Relaxed structures from a DFT study of interstitial Ni at the C core of the basal 90° Shockley partial in SiC (P63mc)

They can include metastable forms and reference structures, such as a clean host or a free molecule. Learned potentials proposed many of the starting structures, and made any amorphous part.

The defect in the dipole's cell (C448NiSi448, charge -1, net moment 1 μB), relaxed in r2SCAN:
897
Lattice="19.5527 -20.1928 -1.5565 17.7566 20.1928 1.5522 0 0 12.3107" pbc="T T T"
C 17.572 -17.967 -0.022
Si 19.362 -17.342 -0.021
C 19.449 -15.449 -0.019
Si 15.937 -14.799 -0.015
Si 21.238 -14.821 -0.021
C 15.971 -12.91 -0.013
C 21.282 -12.918 -0.018
Si 14.207 -12.281 -0.01
Si 19.512 -12.288 -0.015
Si 24.848 -12.303 -0.021
C 14.21 -10.411 -0.008
C 19.524 -10.397 -0.011
C 24.866 -10.392 -0.014
Si 12.435 -9.8 -0.008
Si 17.747 -9.77 -0.008
Si 23.086 -9.752 -0.012
Si 28.435 -9.763 -0.014
C 12.425 -7.932 -0.012
C 17.73 -7.879 -0.004
C 23.082 -7.842 -0.007
C 28.447 -7.832 -0.007
Si 8.89 -7.336 -0.015
Si 14.185 -7.298 -0.005
Si 19.498 -7.243 -0.005
Si 24.864 -7.197 -0.007
Si 30.24 -7.21 -0.016
C 8.898 -5.482 -0.024
C 14.155 -5.428 -0.002
C 19.45 -5.354 -0.002
C 24.837 -5.285 -0.001
C 30.266 -5.291 -0.021
Si 10.667 -4.9 -0.013
Si 5.426 -4.783 -0.013
Si 15.895 -4.76 0
Si 21.212 -4.707 -0.004
Si 32.087 -4.693 -0.013
Si 26.626 -4.619 0.033
C 10.687 -3.075 -0.014
C 5.503 -2.894 -0.014
C 15.808 -2.872 0.006
C 21.101 -2.812 -0.006
C 32.166 -2.787 -0.02
Si 8.98 -2.397 0.002
Si 14.024 -2.276 0.008
Si 3.785 -2.225 -0.013
Si 19.281 -2.2 0.002
Si 24.65 -2.115 0.015
Si 30.379 -2.111 -0.031
C 13.806 -0.395 0.034
C 3.941 -0.329 -0.021
C 19.07 -0.315 0.007
C 36.002 -0.305 -0.016
Si 11.973 0.128 0.047
Si 17.252 0.303 0.025
C 26.571 -2.684 0.093
C 9.315 -0.582 0.129
Si 27.171 0.538 0.373
Si 8.31 0.221 1.419
Si 25.083 0.537 1.407
C 20.218 -17.977 1.521
Si 22.026 -17.357 1.521
C 22.109 -15.459 1.519
C 16.802 -15.435 1.522
Si 18.58 -14.809 1.519
Si 23.91 -14.84 1.517
C 13.326 -12.888 1.529
C 18.623 -12.914 1.523
C 23.949 -12.928 1.52
Si 16.857 -12.286 1.525
Si 22.176 -12.291 1.522
C 11.553 -10.417 1.533
C 16.865 -10.404 1.529
C 22.192 -10.39 1.526
C 27.541 -10.406 1.525
Si 9.776 -9.807 1.532
Si 15.09 -9.785 1.532
Si 20.411 -9.762 1.529
Si 25.763 -9.751 1.526
C 9.774 -7.945 1.525
C 15.074 -7.905 1.535
C 20.399 -7.863 1.533
C 25.767 -7.829 1.531
Si 11.544 -7.341 1.533
Si 16.834 -7.264 1.536
Si 22.173 -7.224 1.532
Si 27.554 -7.188 1.536
C 11.537 -5.49 1.535
C 6.271 -5.44 1.524
C 16.789 -5.381 1.54
C 22.129 -5.33 1.535
C 27.563 -5.268 1.548
Si 8.043 -4.852 1.519
Si 13.274 -4.819 1.54
Si 18.54 -4.73 1.538
Si 23.901 -4.675 1.536
Si 29.391 -4.658 1.532
C 8.088 -3.004 1.509
C 2.896 -2.856 1.532
C 18.431 -2.838 1.542
C 23.786 -2.781 1.539
C 29.459 -2.761 1.532
Si 11.481 -2.402 1.536
Si 6.402 -2.264 1.513
Si 21.95 -2.175 1.538
Si 33.12 -2.177 1.522
C 6.517 -0.366 1.498
C 1.329 -0.313 1.535
C 21.703 -0.292 1.536
C 33.356 -0.284 1.495
Si 3.134 0.309 1.536
Si 19.902 0.327 1.548
Si 35.156 0.334 1.515
Si 29.926 0.392 1.522
C 8.725 2.114 1.473
C 3.328 2.202 1.531
C 19.727 2.219 1.548
Si 10.64 2.631 1.54
Si 5.149 2.814 1.523
Si 21.469 2.866 1.545
Si 31.855 2.89 1.54
C 10.636 4.592 1.541
C 5.23 4.714 1.527
C 16.058 4.699 1.549
C 21.395 4.751 1.549
C 31.919 4.776 1.541
Si 7.04 5.321 1.517
Si 12.431 5.268 1.547
Si 17.829 5.349 1.548
Si 28.424 5.456 1.55
C 7.07 7.241 1.531
C 12.428 7.197 1.546
C 17.794 7.246 1.547
C 28.425 7.319 1.546
Si 10.647 7.841 1.542
Si 16.007 7.859 1.547
Si 21.342 7.892 1.548
C 10.658 9.765 1.544
C 16.008 9.758 1.546
C 21.333 9.771 1.546
C 26.646 9.777 1.547
Si 14.23 10.393 1.546
Si 19.563 10.4 1.546
Si 24.872 10.393 1.546
C 14.256 12.303 1.547
C 19.581 12.292 1.544
C 24.874 12.261 1.543
Si 16.046 12.927 1.546
Si 21.358 12.912 1.544
C 16.102 14.822 1.546
C 21.403 14.795 1.542
Si 17.9 15.451 1.545
C 18.007 17.348 1.545
Si 16.258 17.992 1.544
C 13.239 -2.94 1.552
Si 16.627 -2.225 1.552
Si 27.667 -2.094 1.608
Ni 10.623 -0.45 1.612
C 16.4 -0.342 1.569
Si 14.561 0.259 1.601
C 14.367 2.154 1.562
C 30.08 2.285 1.557
C 24.911 2.388 1.554
Si 16.139 2.806 1.554
Si 26.661 2.992 1.604
C 26.663 4.847 1.576
Si 23.145 5.407 1.555
C 23.119 7.286 1.552
Si 26.651 7.918 1.553
C 28.157 -0.241 1.738
C 9.064 -0.511 2.871
Si 8.965 -2.334 3.009
Si 24.692 -2.119 3.047
C 30.819 -0.252 3.012
C 24.418 -0.236 3.004
Si 32.561 0.358 3.047
Si 7.872 2.772 3.028
C 17.566 -17.966 3.057
Si 19.357 -17.34 3.057
C 19.445 -15.447 3.058
Si 15.947 -14.785 3.062
Si 21.234 -14.818 3.057
C 15.977 -12.902 3.065
C 21.279 -12.916 3.06
Si 14.209 -12.283 3.07
Si 19.51 -12.288 3.063
Si 24.85 -12.301 3.059
C 14.212 -10.413 3.072
C 19.523 -10.396 3.067
C 24.867 -10.39 3.064
Si 12.437 -9.804 3.072
Si 17.745 -9.771 3.07
Si 23.086 -9.752 3.066
Si 28.436 -9.76 3.066
C 12.43 -7.941 3.071
C 17.729 -7.88 3.074
C 23.082 -7.842 3.07
C 28.447 -7.83 3.075
Si 8.895 -7.342 3.064
Si 14.185 -7.298 3.075
Si 19.496 -7.244 3.073
Si 24.864 -7.197 3.07
Si 30.24 -7.209 3.076
C 8.905 -5.491 3.055
C 14.155 -5.427 3.081
C 19.448 -5.355 3.077
C 24.84 -5.288 3.071
C 30.268 -5.291 3.084
Si 10.663 -4.881 3.076
Si 5.433 -4.778 3.063
Si 15.892 -4.757 3.082
Si 21.21 -4.708 3.074
Si 32.093 -4.701 3.072
Si 26.629 -4.621 3.077
C 10.678 -3.031 3.097
C 5.523 -2.887 3.061
C 15.799 -2.866 3.092
C 21.094 -2.817 3.075
C 32.186 -2.805 3.075
C 26.579 -2.688 3.08
Si 14.008 -2.265 3.108
Si 3.801 -2.224 3.07
Si 19.277 -2.202 3.081
Si 30.417 -2.115 3.068
C 3.977 -0.329 3.081
C 19.058 -0.318 3.079
C 35.993 -0.303 3.065
Si 0.495 0.323 3.078
Si 5.788 0.278 3.076
Si 17.254 0.303 3.093
Si 22.562 0.361 3.053
C 11.623 2.071 3.109
C 6.026 2.172 3.064
C 17.069 2.197 3.088
C 22.356 2.248 3.085
C 32.706 2.252 3.072
C 27.524 2.376 3.149
Si 13.421 2.745 3.097
Si 18.822 2.84 3.084
Si 24.071 2.932 3.104
Si 34.48 2.868 3.069
Si 29.274 2.996 3.092
C 7.924 4.678 3.058
C 13.358 4.655 3.087
C 18.738 4.728 3.085
C 24.03 4.803 3.104
C 29.298 4.848 3.083
Si 9.741 5.264 3.076
Si 15.14 5.317 3.086
Si 20.497 5.375 3.086
Si 25.782 5.447 3.11
Si 31.068 5.432 3.08
C 9.752 7.202 3.08
C 15.115 7.226 3.086
C 20.463 7.265 3.086
C 25.77 7.312 3.096
Si 13.324 7.843 3.083
Si 7.974 7.864 3.075
Si 18.682 7.878 3.085
Si 23.995 7.909 3.09
Si 29.311 7.915 3.086
C 13.331 9.756 3.083
C 18.676 9.766 3.084
C 23.987 9.775 3.085
Si 11.554 10.412 3.083
Si 16.901 10.396 3.084
Si 22.217 10.4 3.085
C 11.573 12.339 3.086
C 16.926 12.296 3.084
C 22.226 12.281 3.082
Si 13.371 12.946 3.084
Si 18.708 12.923 3.083
Si 24.001 12.885 3.081
C 13.417 14.847 3.083
C 18.763 14.813 3.083
Si 20.552 15.442 3.082
Si 15.228 15.464 3.084
C 15.331 17.363 3.082
Si 18.915 17.984 3.085
C 13.716 -0.392 3.166
Si 11.778 0.133 3.293
Si 27.875 0.563 3.443
Si 8.507 0.216 4.412
Si 29.969 0.537 4.47
C 8.789 2.112 4.543
C 20.216 -17.975 4.593
Si 22.022 -17.352 4.593
C 22.107 -15.455 4.594
C 16.799 -15.437 4.6
Si 18.578 -14.809 4.599
Si 23.907 -14.836 4.591
C 13.323 -12.896 4.608
C 18.621 -12.914 4.602
C 23.947 -12.926 4.595
Si 16.857 -12.285 4.605
Si 22.174 -12.289 4.599
C 11.554 -10.418 4.611
C 16.864 -10.403 4.609
C 22.192 -10.389 4.604
C 27.541 -10.402 4.603
Si 9.778 -9.812 4.609
Si 15.089 -9.783 4.611
Si 20.411 -9.76 4.606
Si 25.763 -9.748 4.604
C 9.776 -7.953 4.602
C 15.074 -7.903 4.615
C 20.4 -7.86 4.61
C 25.766 -7.826 4.609
Si 11.545 -7.343 4.61
Si 16.834 -7.263 4.614
Si 22.176 -7.221 4.609
Si 27.55 -7.178 4.614
C 11.537 -5.493 4.614
C 6.279 -5.441 4.597
C 16.789 -5.38 4.619
C 22.136 -5.325 4.612
C 27.541 -5.244 4.627
Si 8.053 -4.85 4.586
Si 13.271 -4.817 4.624
Si 18.54 -4.73 4.617
Si 23.912 -4.668 4.609
Si 29.345 -4.607 4.609
C 8.115 -2.99 4.554
C 2.9 -2.856 4.608
C 13.224 -2.94 4.643
C 18.433 -2.838 4.621
C 23.821 -2.765 4.601
C 29.342 -2.633 4.604
Si 6.433 -2.268 4.592
Si 16.633 -2.224 4.629
Si 21.962 -2.172 4.606
Si 33.131 -2.178 4.604
C 6.67 -0.372 4.607
C 1.354 -0.312 4.621
C 16.428 -0.339 4.635
C 21.705 -0.292 4.583
C 33.357 -0.285 4.601
Si 3.176 0.307 4.634
Si 14.609 0.272 4.65
Si 19.904 0.327 4.605
Si 35.154 0.335 4.607
Si 25.123 0.388 4.603
C 3.347 2.201 4.62
C 14.393 2.167 4.63
C 19.723 2.22 4.621
C 24.958 2.286 4.636
C 30.138 2.388 4.62
Si 10.672 2.677 4.621
Si 5.178 2.8 4.62
Si 16.155 2.815 4.626
Si 21.462 2.867 4.621
Si 31.888 2.933 4.613
C 10.649 4.618 4.623
C 5.239 4.707 4.614
C 16.067 4.707 4.624
C 21.393 4.753 4.625
C 31.938 4.804 4.616
Si 7.047 5.319 4.606
Si 12.444 5.284 4.624
Si 17.835 5.353 4.624
Si 23.139 5.42 4.631
Si 28.424 5.446 4.633
C 7.072 7.241 4.614
C 12.433 7.208 4.624
C 17.798 7.25 4.624
C 23.115 7.294 4.629
C 28.426 7.312 4.627
Si 10.65 7.848 4.618
Si 16.01 7.864 4.622
Si 21.34 7.895 4.625
Si 26.652 7.915 4.632
C 10.659 9.77 4.621
C 16.009 9.761 4.622
C 21.332 9.773 4.623
C 26.647 9.774 4.624
Si 14.231 10.397 4.621
Si 19.562 10.402 4.623
Si 24.873 10.391 4.623
C 14.256 12.307 4.622
C 19.582 12.294 4.622
C 24.876 12.26 4.618
Si 16.046 12.928 4.622
Si 21.36 12.914 4.621
C 16.102 14.823 4.622
C 21.407 14.799 4.62
Si 17.9 15.453 4.622
C 18.007 17.351 4.623
Si 16.256 17.993 4.622
Si 11.455 -2.402 4.673
Si 27.386 -2.065 4.675
Si 26.667 2.973 4.677
C 26.661 4.833 4.652
C 26.897 -0.233 4.801
C 11.071 -0.585 4.964
C 9.546 -0.551 5.684
C 17.567 -17.966 6.13
Si 19.356 -17.34 6.13
C 19.445 -15.446 6.135
Si 15.936 -14.799 6.14
Si 21.232 -14.816 6.132
C 15.971 -12.91 6.143
C 21.279 -12.915 6.137
Si 14.207 -12.282 6.146
Si 19.51 -12.287 6.14
Si 24.849 -12.299 6.133
C 14.21 -10.412 6.149
C 19.523 -10.396 6.144
C 24.866 -10.389 6.141
Si 17.746 -9.769 6.147
Si 23.086 -9.751 6.143
Si 28.436 -9.758 6.142
C 23.082 -7.841 6.148
C 28.447 -7.829 6.148
Si 8.893 -7.351 6.138
Si 24.864 -7.196 6.149
Si 30.24 -7.208 6.14
C 8.905 -5.506 6.123
C 30.266 -5.29 6.135
Si 5.428 -4.795 6.132
Si 32.087 -4.693 6.142
C 5.514 -2.911 6.118
C 21.104 -2.812 6.149
C 32.165 -2.787 6.134
Si 9.006 -2.378 6.05
Si 3.809 -2.229 6.145
Si 30.378 -2.111 6.124
C 24.24 -0.261 6.107
C 36.006 -0.305 6.137
C 30.639 -0.219 6.076
Si 0.494 0.324 6.147
Si 22.496 0.352 6.133
Si 32.492 0.368 6.118
Si 7.952 2.739 6.112
Si 34.473 2.866 6.149
C 7.948 4.663 6.139
Si 12.436 -9.801 6.152
C 12.426 -7.935 6.154
C 17.731 -7.879 6.151
Si 14.184 -7.294 6.156
Si 19.498 -7.243 6.15
C 14.153 -5.421 6.164
C 19.451 -5.354 6.153
C 24.837 -5.284 6.154
Si 10.663 -4.904 6.162
Si 15.893 -4.757 6.161
Si 21.214 -4.707 6.151
Si 26.626 -4.618 6.188
C 10.678 -3.082 6.187
C 15.805 -2.867 6.171
C 26.571 -2.684 6.248
Si 14.021 -2.263 6.18
Si 19.286 -2.2 6.155
Si 24.651 -2.115 6.17
C 13.83 -0.375 6.205
C 4.06 -0.335 6.181
C 19.08 -0.314 6.156
Si 5.945 0.251 6.203
Si 17.268 0.307 6.168
C 11.695 2.113 6.163
C 6.089 2.155 6.162
C 17.073 2.201 6.167
C 22.346 2.247 6.156
C 32.692 2.253 6.15
C 27.513 2.354 6.229
Si 13.467 2.785 6.163
Si 18.826 2.84 6.163
Si 24.064 2.936 6.158
Si 29.266 2.945 6.175
C 13.381 4.683 6.163
C 18.741 4.729 6.164
C 24.027 4.805 6.163
C 29.291 4.817 6.169
Si 9.754 5.285 6.154
Si 15.157 5.333 6.162
Si 20.499 5.375 6.164
Si 25.781 5.444 6.184
Si 31.062 5.421 6.159
C 9.755 7.215 6.158
C 15.123 7.236 6.162
C 20.464 7.265 6.164
C 25.77 7.31 6.172
Si 7.975 7.872 6.152
Si 13.333 7.854 6.159
Si 18.683 7.879 6.163
Si 23.995 7.908 6.168
Si 29.311 7.915 6.164
C 13.335 9.761 6.16
C 18.676 9.767 6.162
C 23.987 9.774 6.163
Si 11.557 10.41 6.161
Si 16.901 10.397 6.161
Si 22.217 10.399 6.162
C 11.579 12.329 6.164
C 16.925 12.297 6.161
C 22.228 12.281 6.159
Si 13.374 12.944 6.164
Si 18.708 12.923 6.161
Si 24.004 12.884 6.156
C 13.423 14.844 6.165
C 18.763 14.813 6.16
Si 20.552 15.442 6.158
Si 15.231 15.463 6.162
C 15.337 17.361 6.162
Si 18.92 17.984 6.163
Si 12.033 0.213 6.279
Si 27.171 0.537 6.528
Si 9.459 0.22 7.411
Si 8.046 -4.864 7.644
C 8.09 -3.019 7.581
C 33.353 -0.284 7.647
Si 25.082 0.536 7.563
C 8.978 2.122 7.593
C 20.212 -17.977 7.666
Si 22.017 -17.352 7.662
C 22.105 -15.455 7.667
C 16.802 -15.436 7.677
Si 18.579 -14.809 7.675
Si 23.905 -14.835 7.661
C 13.326 -12.889 7.685
C 18.622 -12.913 7.679
C 23.947 -12.925 7.67
Si 16.857 -12.286 7.681
Si 22.174 -12.289 7.676
C 11.551 -10.418 7.69
C 16.865 -10.404 7.685
C 22.192 -10.389 7.681
C 27.541 -10.403 7.68
Si 9.776 -9.806 7.69
Si 15.09 -9.785 7.688
Si 20.411 -9.761 7.684
Si 25.763 -9.75 7.681
C 9.773 -7.943 7.685
C 15.077 -7.905 7.69
C 20.399 -7.862 7.688
C 25.767 -7.828 7.686
Si 11.542 -7.335 7.697
Si 16.836 -7.263 7.691
Si 22.174 -7.224 7.687
Si 27.554 -7.187 7.692
C 11.529 -5.48 7.706
C 6.269 -5.445 7.676
C 16.793 -5.38 7.696
C 22.13 -5.33 7.69
C 27.563 -5.268 7.704
Si 13.26 -4.798 7.7
Si 18.544 -4.73 7.693
Si 23.901 -4.675 7.692
Si 29.39 -4.658 7.688
C 2.9 -2.864 7.68
C 13.198 -2.909 7.715
C 18.44 -2.838 7.696
C 23.787 -2.781 7.694
C 29.459 -2.761 7.687
Si 6.387 -2.35 7.669
Si 11.425 -2.318 7.709
Si 16.642 -2.223 7.705
Si 21.952 -2.174 7.693
Si 33.119 -2.177 7.676
C 1.34 -0.314 7.681
C 16.443 -0.336 7.715
C 21.704 -0.292 7.691
Si 3.151 0.308 7.682
Si 14.637 0.281 7.737
Si 19.905 0.328 7.702
Si 35.151 0.334 7.665
Si 29.925 0.392 7.678
C 3.338 2.202 7.682
C 14.395 2.175 7.715
C 19.726 2.221 7.704
C 30.08 2.285 7.713
C 24.91 2.387 7.71
Si 5.169 2.806 7.673
Si 10.763 2.764 7.687
Si 16.159 2.82 7.709
Si 21.469 2.867 7.7
Si 31.854 2.89 7.695
C 5.236 4.711 7.68
C 10.689 4.668 7.696
C 16.07 4.712 7.704
C 21.395 4.752 7.705
C 26.663 4.846 7.732
C 31.918 4.775 7.697
Si 7.046 5.324 7.666
Si 12.469 5.314 7.702
Si 17.837 5.355 7.703
Si 23.146 5.407 7.711
Si 28.424 5.456 7.705
C 7.071 7.244 7.685
C 12.444 7.226 7.701
C 17.799 7.251 7.702
C 23.119 7.286 7.707
C 28.426 7.319 7.702
Si 10.653 7.852 7.698
Si 16.013 7.867 7.702
Si 21.343 7.892 7.704
Si 26.651 7.917 7.71
C 10.659 9.772 7.7
C 16.009 9.763 7.701
C 21.333 9.77 7.701
C 26.646 9.776 7.704
Si 14.231 10.397 7.701
Si 19.562 10.4 7.701
Si 24.871 10.39 7.701
C 14.256 12.305 7.702
C 19.58 12.291 7.699
C 24.873 12.257 7.696
Si 16.046 12.927 7.701
Si 21.358 12.909 7.698
C 16.103 14.822 7.701
C 21.404 14.79 7.694
Si 17.901 15.451 7.699
C 18.009 17.347 7.699
Si 16.26 17.993 7.699
Si 27.666 -2.094 7.763
C 6.724 -0.506 7.826
C 11.211 -0.425 7.794
Si 26.661 2.991 7.759
C 28.156 -0.241 7.893
C 8.201 -0.489 8.539
Si 8.826 -2.304 9.131
Si 7.926 2.747 9.13
C 17.566 -17.967 9.211
Si 19.357 -17.341 9.209
C 19.445 -15.448 9.213
Si 15.947 -14.786 9.218
Si 21.234 -14.818 9.209
C 15.977 -12.903 9.221
C 21.28 -12.916 9.214
Si 14.209 -12.284 9.225
Si 19.51 -12.288 9.218
Si 24.85 -12.303 9.21
C 14.212 -10.414 9.227
C 19.524 -10.397 9.223
C 24.867 -10.392 9.218
Si 12.437 -9.803 9.227
Si 17.746 -9.771 9.225
Si 23.086 -9.752 9.221
Si 28.435 -9.761 9.222
C 12.431 -7.94 9.226
C 17.731 -7.881 9.229
C 23.082 -7.842 9.225
C 28.447 -7.831 9.231
Si 8.89 -7.33 9.22
Si 14.186 -7.295 9.227
Si 19.498 -7.244 9.228
Si 24.864 -7.198 9.226
Si 30.24 -7.209 9.232
C 8.887 -5.471 9.208
C 14.157 -5.422 9.229
C 19.45 -5.356 9.232
C 24.84 -5.288 9.227
C 30.268 -5.291 9.239
Si 5.424 -4.801 9.224
Si 10.63 -4.835 9.219
Si 15.895 -4.756 9.234
Si 21.212 -4.709 9.23
Si 32.093 -4.701 9.228
Si 26.629 -4.621 9.233
C 10.588 -2.952 9.221
C 5.511 -2.924 9.226
C 15.807 -2.865 9.24
C 21.098 -2.817 9.231
C 32.186 -2.806 9.23
C 26.579 -2.688 9.235
Si 14.021 -2.259 9.248
Si 3.794 -2.241 9.221
Si 19.283 -2.201 9.236
Si 24.691 -2.119 9.203
Si 30.416 -2.115 9.223
C 3.954 -0.341 9.228
C 19.066 -0.317 9.236
C 30.818 -0.252 9.168
C 35.985 -0.304 9.211
C 24.417 -0.236 9.16
Si 5.751 0.247 9.234
Si 0.481 0.323 9.217
Si 22.56 0.361 9.21
Si 32.561 0.357 9.202
C 6.047 2.147 9.193
C 17.072 2.201 9.249
C 22.355 2.248 9.242
C 32.705 2.251 9.227
Si 18.825 2.842 9.243
Si 34.479 2.868 9.223
Si 29.275 2.996 9.248
C 7.941 4.664 9.183
C 13.379 4.681 9.244
C 18.74 4.73 9.242
C 29.298 4.847 9.239
Si 9.753 5.278 9.228
Si 15.155 5.331 9.245
Si 20.499 5.376 9.243
Si 31.068 5.432 9.236
C 9.754 7.21 9.236
C 15.122 7.236 9.242
C 20.464 7.265 9.242
Si 7.975 7.869 9.227
Si 13.331 7.853 9.243
Si 18.683 7.879 9.242
Si 23.995 7.909 9.246
Si 29.31 7.914 9.242
C 13.333 9.762 9.242
C 18.675 9.766 9.24
C 23.987 9.775 9.241
Si 11.555 10.414 9.24
Si 16.901 10.397 9.241
Si 22.216 10.398 9.24
C 11.573 12.34 9.242
C 16.925 12.296 9.24
C 22.225 12.277 9.237
Si 13.371 12.946 9.24
Si 18.708 12.92 9.239
Si 23.999 12.881 9.234
C 13.417 14.847 9.239
C 18.763 14.81 9.237
Si 20.552 15.435 9.234
Si 15.228 15.464 9.238
C 15.329 17.362 9.235
Si 18.919 17.981 9.235
C 13.806 -0.373 9.276
Si 11.981 0.221 9.292
Si 17.268 0.307 9.252
C 11.678 2.119 9.251
C 27.524 2.375 9.305
Si 13.459 2.782 9.258
Si 24.07 2.931 9.26
C 24.029 4.803 9.26
Si 25.781 5.446 9.266
C 25.77 7.312 9.252
Si 27.875 0.563 9.599
Si 8.311 0.255 10.281
Si 29.969 0.537 10.626
C 20.216 -17.978 10.747
Si 22.02 -17.354 10.743
C 22.108 -15.458 10.746
Si 23.908 -14.838 10.741
C 23.948 -12.928 10.748
C 11.529 -5.475 10.745
Si 8.041 -4.827 10.747
C 8.089 -2.952 10.741
C 21.704 -0.293 10.741
C 8.744 2.114 10.678
Si 5.158 2.811 10.738
C 5.233 4.712 10.749
Si 7.046 5.312 10.739
C 16.801 -15.438 10.756
Si 18.58 -14.811 10.755
C 13.322 -12.895 10.764
C 18.623 -12.915 10.758
Si 16.858 -12.286 10.761
Si 22.176 -12.291 10.753
C 11.552 -10.416 10.765
C 16.865 -10.404 10.764
C 22.192 -10.391 10.759
C 27.54 -10.409 10.757
Si 9.776 -9.804 10.765
Si 15.09 -9.783 10.764
Si 20.412 -9.761 10.762
Si 25.763 -9.752 10.759
C 9.772 -7.941 10.758
C 15.076 -7.904 10.766
C 20.401 -7.861 10.766
C 25.766 -7.828 10.764
Si 11.541 -7.332 10.754
Si 16.835 -7.264 10.768
Si 22.176 -7.222 10.765
Si 27.55 -7.179 10.77
C 6.274 -5.439 10.762
C 16.791 -5.381 10.771
C 22.136 -5.325 10.768
C 27.541 -5.244 10.782
Si 13.272 -4.816 10.767
Si 18.542 -4.731 10.771
Si 23.912 -4.668 10.765
Si 29.345 -4.607 10.765
C 2.891 -2.863 10.759
C 13.223 -2.944 10.773
C 18.436 -2.839 10.774
C 23.82 -2.765 10.758
C 29.342 -2.633 10.76
Si 11.454 -2.39 10.764
Si 6.393 -2.271 10.766
Si 16.638 -2.224 10.78
Si 21.962 -2.172 10.764
Si 33.131 -2.178 10.759
Si 27.386 -2.065 10.83
C 11.229 -0.53 10.794
C 6.582 -0.379 10.777
C 1.315 -0.314 10.757
C 16.435 -0.339 10.791
C 33.357 -0.285 10.756
Si 3.112 0.31 10.758
Si 14.622 0.273 10.81
Si 19.902 0.327 10.766
Si 35.154 0.334 10.761
Si 25.122 0.387 10.759
C 3.328 2.202 10.752
C 14.39 2.167 10.798
C 19.722 2.219 10.78
C 24.958 2.285 10.791
C 30.138 2.387 10.776
Si 10.66 2.653 10.766
Si 16.154 2.815 10.79
Si 21.462 2.866 10.778
Si 31.888 2.933 10.77
Si 26.667 2.973 10.833
C 10.643 4.604 10.773
C 16.066 4.707 10.784
C 21.393 4.753 10.781
C 26.661 4.833 10.807
C 31.938 4.804 10.772
Si 12.439 5.278 10.78
Si 17.835 5.353 10.783
Si 23.139 5.42 10.787
Si 28.424 5.445 10.788
C 7.072 7.236 10.759
C 12.431 7.204 10.778
C 17.798 7.249 10.781
C 23.115 7.294 10.785
C 28.425 7.312 10.783
Si 10.648 7.845 10.777
Si 16.01 7.863 10.782
Si 21.34 7.895 10.782
Si 26.652 7.917 10.788
C 10.658 9.768 10.778
C 16.008 9.76 10.78
C 21.332 9.772 10.78
C 26.646 9.776 10.781
Si 14.23 10.397 10.781
Si 19.561 10.4 10.779
Si 24.872 10.393 10.78
C 14.255 12.306 10.78
C 19.579 12.29 10.778
C 24.874 12.263 10.775
Si 16.046 12.927 10.779
Si 21.356 12.907 10.777
C 16.101 14.822 10.777
C 21.4 14.787 10.775
Si 17.899 15.451 10.775
C 18.005 17.348 10.772
Si 16.254 17.992 10.773
C 26.897 -0.233 10.957
C 9.778 -0.429 11.065
C 30.641 -0.219 12.232
Si 7.856 2.749 12.241
C 24.24 -0.261 12.263
Si 0.487 0.323 12.303
Si 5.743 0.286 12.285
Si 22.496 0.351 12.29
Si 32.494 0.368 12.275
C 11.634 2.062 12.322
C 6.006 2.175 12.282
C 17.067 2.196 12.329
C 22.347 2.247 12.312
C 32.694 2.253 12.306
Si 13.425 2.752 12.329
Si 18.822 2.837 12.322
Si 24.065 2.936 12.314
Si 29.266 2.945 12.331
Si 34.476 2.864 12.306
C 7.922 4.666 12.278
C 13.359 4.658 12.32
C 18.738 4.726 12.321
C 24.027 4.805 12.318
C 29.291 4.817 12.325
Si 9.737 5.258 12.308
Si 15.142 5.318 12.321
Si 20.498 5.374 12.321
Si 25.781 5.444 12.34
Si 31.061 5.421 12.314
C 9.751 7.198 12.313
C 15.115 7.226 12.318
C 20.463 7.264 12.321
C 25.769 7.311 12.328
Si 13.324 7.841 12.319
Si 7.974 7.862 12.305
Si 18.681 7.877 12.32
Si 23.995 7.909 12.324
Si 29.31 7.917 12.319
C 13.333 9.753 12.318
C 18.675 9.765 12.319
C 23.988 9.776 12.319
Si 11.556 10.407 12.317
Si 16.9 10.395 12.319
Si 22.217 10.4 12.318
C 11.579 12.327 12.32
C 16.924 12.295 12.318
C 22.227 12.281 12.316
Si 13.374 12.943 12.32
Si 18.706 12.921 12.317
Si 24.003 12.886 12.316
C 13.423 14.844 12.321
C 18.76 14.81 12.315
Si 20.548 15.436 12.314
Si 15.231 15.463 12.317
C 15.337 17.361 12.316
Si 18.91 17.982 12.312
C 27.513 2.354 12.384
